Computed properties of MgGaP (P4/nmm)

This crystal was derived from MgGaN (P4/nmm; itself a constructed crystal) by replacing N by P.

Method
r2SCAN: meta-GGA DFT (our DFT code), gave the structure
HSE06: hybrid DFT (our DFT code), relaxed for itself
PBEsol: plane-wave DFT (our DFT code), relaxed for itself
SevenNet-l3i5: machine-learned potential, relaxed for itself

Computing times, on virtual CPUs of a shared AMD EPYC server
Method | k-points | One run
r2SCAN (our DFT code) | 11×11×5 | 27 s on 1 CPU
r2SCAN (VASP) | 11×11×5 | not given
PBEsol (our DFT code) | 11×11×5 | 18 s on 1 CPU
r2SCAN+rVV10 (our DFT code) | 11×11×5 | 17 s on 1 CPU
MS-B86bl (VASP) | 11×11×5 | not given
HSE06 (our DFT code) | 9×9×4 | 37 s on 4 CPUs
SevenNet-l3i5 | n/a | under 1 s on 1 CPU
One run is the wall time to compute the 6-atom cell from scratch, at fixed geometry with those k-points, plus any analysis of its bands, orbitals and charges, which differs between methods.

The formation energy's elemental references include orthorhombic P. HSE06 tends to make a metal's bands too wide and its moments too large, so a GGA is often nearer to measurement. The density of states is a broadened average over interpolated bands, and can be 20% or more from the value at the Fermi level itself.

Properties
Property | Method and value
Formation energy (eV/atom) | r2SCAN gives −0.403, HSE06 gives −0.374, PBEsol gives −0.335, SevenNet-l3i5 gives −0.346
Volume per atom (Å³) | r2SCAN gives 19.34, HSE06 gives 19.47, PBEsol gives 19.02, SevenNet-l3i5 gives 19.35
Bulk modulus (GPa) | SevenNet-l3i5 gives 54
Density of states at E_F (states/eV per atom) | r2SCAN gives 0.36, HSE06 gives 0.29, PBEsol gives 0.38
Highest phonon at Γ (cm⁻¹) | r2SCAN gives 364, HSE06 gives 361, PBEsol gives 350, SevenNet-l3i5 gives 302

It has no band gap in r2SCAN, and the states at the Fermi level are mainly P p and Ga p. It has none in HSE06 either.

Stability
At 0 K, r2SCAN finds no imaginary vibration at the zone centre, though PBEsol finds it unstable against strain.

Structure
The crystal is tetragonal, P4/nmm (No. 129, origin choice 1), with a = 3.680 Å, c = 8.568 Å. Its sites are P 2c (0, 1/2, 0.175); Mg 2c (1/2, 0, 0.137); Ga 2c (0, 1/2, 0.444).